Relaxed surfaces of Mg16TcSb7N24 (Pm)

Miller indices refer to the conventional cell with roughly a = 8.0 Å, b = 10.2 Å, c = 7.9 Å, beta = 96.0°. A slab's termination, or an adsorbate's site, needn't be the most stable one. Unless it was free, the lattice is the bulk crystal's, which may come from another functional.

A (101) slab (32 Mg, 48 N, 14 Sb and 2 Tc atoms, net moment 4 μB), relaxed in r2SCAN with the first 48 atoms held:
96
Lattice="10.2227 0 0 0 11.7956 0 0 0 23.1344" pbc="T T F"
N 0 9.749 9.846
N 5.111 0.914 9.905
N 0 3.86 9.891
N 5.111 6.813 9.905
N 1.639 1.044 9.979
N 8.584 1.044 9.979
N 3.462 3.989 9.989
N 6.76 3.989 9.989
N 1.644 6.919 9.987
N 8.579 6.919 9.987
N 3.465 9.888 9.969
N 6.758 9.888 9.969
Sb 5.111 4.876 10.54
Sb 0 7.831 10.519
Mg 1.72 10.846 10.543
Sb 5.111 10.771 10.534
Mg 8.503 10.846 10.543
Sb 0 1.934 10.564
Mg 3.369 2 10.569
Mg 6.854 2 10.569
Mg 1.718 4.943 10.563
Mg 8.504 4.943 10.563
Mg 3.365 7.901 10.568
Mg 6.857 7.901 10.568
N 0 2.111 12.61
N 5.111 5.006 12.58
N 0 7.96 12.565
N 1.641 10.786 12.636
N 8.582 10.786 12.636
N 5.111 10.904 12.576
N 3.467 1.934 12.651
N 6.756 1.934 12.651
N 1.553 4.859 12.673
N 8.67 4.859 12.673
N 3.463 7.826 12.654
N 6.76 7.826 12.654
Mg 1.732 0.978 13.245
Sb 5.111 1.048 13.21
Mg 8.491 0.978 13.245
Mg 3.356 3.912 13.238
Mg 6.867 3.912 13.238
Tc 0 4.001 13.211
Mg 1.719 6.876 13.246
Sb 5.111 6.945 13.213
Mg 8.504 6.876 13.246
Mg 3.364 9.817 13.241
Mg 6.858 9.817 13.241
Sb 0 9.893 13.2
N 0 1.999 7.279
N 5.111 4.945 7.329
N 5.111 10.842 7.292
N 1.634 4.909 7.525
N 8.589 4.909 7.525
N 3.457 7.841 7.535
N 6.766 7.841 7.535
N 0 8.107 7.453
N 1.492 10.687 7.521
N 8.731 10.687 7.521
N 3.433 1.911 7.566
N 6.789 1.911 7.566
Sb 5.111 0.878 7.84
Mg 1.615 0.958 7.829
Mg 8.608 0.958 7.829
Sb 0 3.839 7.802
Mg 3.429 3.965 7.83
Mg 6.794 3.965 7.83
Sb 5.111 6.793 7.833
Mg 3.414 9.868 7.819
Mg 6.809 9.868 7.819
Mg 1.668 6.914 7.852
Mg 8.554 6.914 7.852
Tc 0 9.819 7.884
N 0 3.878 15.092
N 5.111 0.929 15.248
N 0 9.761 15.24
N 3.492 4.012 15.327
N 6.73 4.012 15.327
N 5.111 6.819 15.251
N 1.6 6.948 15.333
N 8.622 6.948 15.333
N 3.508 9.906 15.346
N 6.715 9.906 15.346
N 1.598 1.052 15.353
N 8.625 1.052 15.353
Mg 3.365 2.013 15.546
Mg 6.857 2.013 15.546
Mg 1.745 4.969 15.55
Mg 8.478 4.969 15.55
Mg 3.361 7.913 15.545
Mg 6.861 7.913 15.545
Mg 1.749 10.848 15.553
Mg 8.474 10.848 15.553
Sb 0 1.946 16.184
Sb 5.111 4.91 16.192
Sb 0 7.855 16.201
Sb 5.111 10.807 16.209

A (10-1) slab (32 Mg, 48 N, 14 Sb and 2 Tc atoms, net moment 1.9 μB), relaxed in r2SCAN with the first 36 atoms held:
96
Lattice="10.2227 0 0 0 10.6905 0 0 0 26.1865" pbc="T T F"
N 5.111 0.623 11.919
N 5.111 5.969 11.92
N 1.639 0.549 12.049
N 8.584 0.549 12.049
Mg 1.719 2.627 11.985
Mg 8.504 2.627 11.985
N 1.644 5.886 12.027
N 8.579 5.886 12.027
Mg 1.732 7.974 11.985
Mg 8.491 7.974 11.985
Sb 5.111 2.66 12.054
Sb 5.111 8.008 12.056
N 3.463 3.22 12.935
N 6.76 3.22 12.935
Sb 0 5.355 12.938
N 3.467 8.569 12.941
N 6.756 8.569 12.941
Sb 0 10.655 12.939
Mg 3.365 5.306 13.009
Mg 6.857 5.306 13.009
Mg 3.369 10.65 13.005
Mg 6.854 10.65 13.005
N 0 3.309 13.069
N 0 8.61 13.118
N 0 0.639 14.865
Mg 3.364 2.634 14.927
Mg 6.858 2.634 14.927
N 0 6.029 14.856
Mg 3.356 7.983 14.919
Mg 6.867 7.983 14.919
N 3.462 0.541 14.994
N 6.76 0.541 14.994
Sb 0 2.676 15.003
N 3.465 5.906 14.995
N 6.758 5.906 14.995
Tc 0 8.01 15.009
N 0 2.923 7.496
N 3.447 0.622 9.126
N 6.776 0.622 9.126
N 0 5.933 9.094
N 3.444 5.911 9.127
N 6.779 5.911 9.127
N 0 0.786 9.229
Tc 0 2.582 9.16
Mg 3.336 2.61 9.187
Mg 6.887 2.61 9.187
Mg 3.37 7.898 9.223
Mg 6.853 7.898 9.223
Sb 0 7.811 9.309
Sb 5.111 0.065 9.92
Sb 5.111 5.377 9.933
N 1.557 3.195 9.983
N 8.665 3.195 9.983
Mg 1.731 5.27 9.984
Mg 8.491 5.27 9.984
N 1.64 8.633 9.973
N 8.583 8.633 9.973
Mg 1.766 10.689 10.03
Mg 8.456 10.689 10.03
N 5.111 3.321 10.087
N 5.111 8.681 10.089
N 1.52 8.567 15.733
N 8.702 8.567 15.733
N 1.633 3.222 15.914
N 8.59 3.222 15.914
Sb 5.111 5.337 15.879
Sb 5.111 10.672 15.886
Mg 1.684 0.022 15.993
Mg 8.538 0.022 15.993
N 5.111 3.302 15.991
Mg 1.692 5.329 16.037
Mg 8.531 5.329 16.037
N 5.111 8.64 15.969
N 5.111 0.683 17.835
Mg 1.895 2.49 17.816
Mg 8.328 2.49 17.816
N 5.111 5.983 17.842
Mg 1.792 8.064 17.842
Mg 8.43 8.064 17.842
N 1.554 0.494 17.989
N 8.668 0.494 17.989
Sb 5.111 2.743 18.001
N 1.584 6.004 17.961
N 8.639 6.004 17.961
Sb 5.111 8.048 17.979
Mg 3.287 5.283 18.69
Mg 6.936 5.283 18.69
N 0 8.457 18.68
Mg 3.344 10.615 18.708
Mg 6.878 10.615 18.708
N 3.436 3.283 18.794
N 6.787 3.283 18.794
N 3.465 8.644 18.752
N 6.758 8.644 18.752
Sb 0 6.322 19.198
Sb 0 10.486 19.168

A (010) slab (16 Mg, 24 N, 7 Sb and 1 Tc atoms, net moment 2 μB), relaxed in r2SCAN with the first 16 atoms held:
48
Lattice="7.9568 0 0 -0.7807 7.9241 0 0 0 23.0387" pbc="T T F"
N 0.678 2.288 10.504
N 3.999 2.855 10.591
N 4.262 6.203 10.592
N -0.381 6.838 10.596
Mg 7.279 0.668 10.67
Mg 2.557 1.357 10.67
Mg 2.901 4.612 10.671
Mg 6.143 5.319 10.684
Mg 5.103 2.65 12.32
Mg 0.356 3.343 12.308
Mg 0.736 6.609 12.317
Mg 3.951 7.302 12.316
N 2.863 0.28 12.415
N 6.187 0.884 12.414
N 6.453 4.236 12.419
N 1.806 4.831 12.417
N 3.969 2.847 7.296
N 4.259 6.18 7.303
N -0.405 6.836 7.293
Mg 7.363 0.647 7.403
Mg 2.54 1.456 7.407
Mg 3.011 4.608 7.394
Mg 6.12 5.426 7.37
N 0.67 2.229 7.453
N 2.896 0.113 8.941
N 6.005 0.896 8.94
Sb 5.032 2.692 8.924
Tc 0.398 3.248 8.934
N 6.542 4.085 8.925
N 1.616 4.836 8.93
Sb 0.635 6.614 8.925
Sb 3.972 7.202 8.929
Sb 7.195 0.688 14.086
Sb 2.579 1.268 14.086
N 0.717 2.106 14.071
N 3.841 2.88 14.084
Sb 2.824 4.649 14.085
Sb 6.166 5.228 14.088
N 4.305 6.066 14.08
N -0.528 6.841 14.083
Mg 0.337 3.441 15.647
N 2.855 0.247 15.716
N 6.152 0.865 15.714
Mg 5.207 2.632 15.653
N 6.444 4.209 15.718
N 1.783 4.828 15.716
Mg 0.838 6.593 15.653
Mg 3.924 7.402 15.651

A (100) slab (32 Mg, 48 N, 14 Sb and 2 Tc atoms), relaxed in r2SCAN with the first 51 atoms held:
96
Lattice="7.9568 0 0 0 10.2227 0 0 0 30.8881" pbc="T T F"
Mg 0.736 3.365 11.541
Mg 0.736 6.857 11.541
Sb 0.651 0 11.552
N 7.576 1.644 11.771
N 7.441 5.111 11.781
N 7.576 8.579 11.771
Sb 3.98 0 12.152
Mg 3.951 3.364 12.234
Mg 3.951 6.858 12.234
N 2.121 0 12.981
N 2.082 3.463 13.137
N 2.082 6.76 13.137
Mg 6.498 1.718 13.524
Mg 6.498 8.504 13.524
Sb 6.434 5.111 13.552
N 5.407 3.462 13.74
N 5.407 6.76 13.74
N 5.245 0 13.754
Sb 1.805 5.111 14.143
Mg 1.776 1.719 14.214
Mg 1.776 8.504 14.214
N 7.899 5.111 14.976
N 7.854 1.553 15.144
N 7.854 8.67 15.144
Sb 4.27 0 15.547
Mg 4.322 3.369 15.506
Mg 4.322 6.854 15.506
N 3.218 1.639 15.711
N 3.072 5.111 15.744
N 3.218 8.584 15.711
Tc 7.58 0 16.119
Mg 7.532 3.356 16.199
Mg 7.532 6.867 16.199
N 5.775 0 16.943
N 5.672 3.467 17.092
N 5.672 6.756 17.092
Mg 2.12 1.72 17.468
Sb 2.058 5.111 17.512
Mg 2.12 8.503 17.468
N 0.839 0 17.69
N 1.025 3.465 17.687
N 1.025 6.758 17.687
Sb 5.392 5.111 18.102
Mg 5.363 1.732 18.175
Mg 5.363 8.491 18.175
N 3.528 5.111 18.935
N 3.482 1.641 19.06
N 3.482 8.582 19.06
Sb 7.827 0 19.477
Mg 7.912 3.365 19.465
Mg 7.912 6.857 19.465
N 0.934 1.463 7.519
N 0.934 8.76 7.519
Tc 0.498 0 8.355
Mg 0.295 3.125 8.443
Mg 0.295 7.097 8.443
N 6.861 0 9.195
N 6.471 3.447 9.219
N 6.471 6.776 9.219
Sb 2.979 5.111 9.392
Mg 2.803 1.768 9.676
Mg 2.803 8.455 9.676
N 1.82 3.516 9.757
N 1.82 6.706 9.757
N 1.798 0 9.912
Sb 6.15 5.111 10.141
Mg 6.158 1.718 10.209
Mg 6.158 8.505 10.209
N 4.304 5.111 11.041
N 4.274 1.637 11.118
N 4.274 8.585 11.118
N 6.8 1.636 19.69
N 6.655 5.111 19.668
N 6.8 8.587 19.69
Sb 3.212 0 20.097
Mg 3.135 3.438 20.163
Mg 3.135 6.785 20.163
N 1.313 0 20.908
N 1.279 3.485 21.042
N 1.279 6.738 21.042
Mg 5.455 1.775 21.189
Mg 5.455 8.448 21.189
Sb 5.757 5.111 21.54
N 4.541 0 21.638
N 4.626 3.5 21.642
N 4.626 6.723 21.642
Mg 1.246 1.769 22.046
Mg 1.246 8.453 22.046
Sb 1.021 5.111 22.222
N 7.129 5.111 22.919
Mg 3.381 3.44 23.287
Mg 3.381 6.783 23.287
N 2.561 1.637 23.5
N 2.561 8.586 23.5
Sb 3.581 0 23.596
N 2.393 5.111 23.596
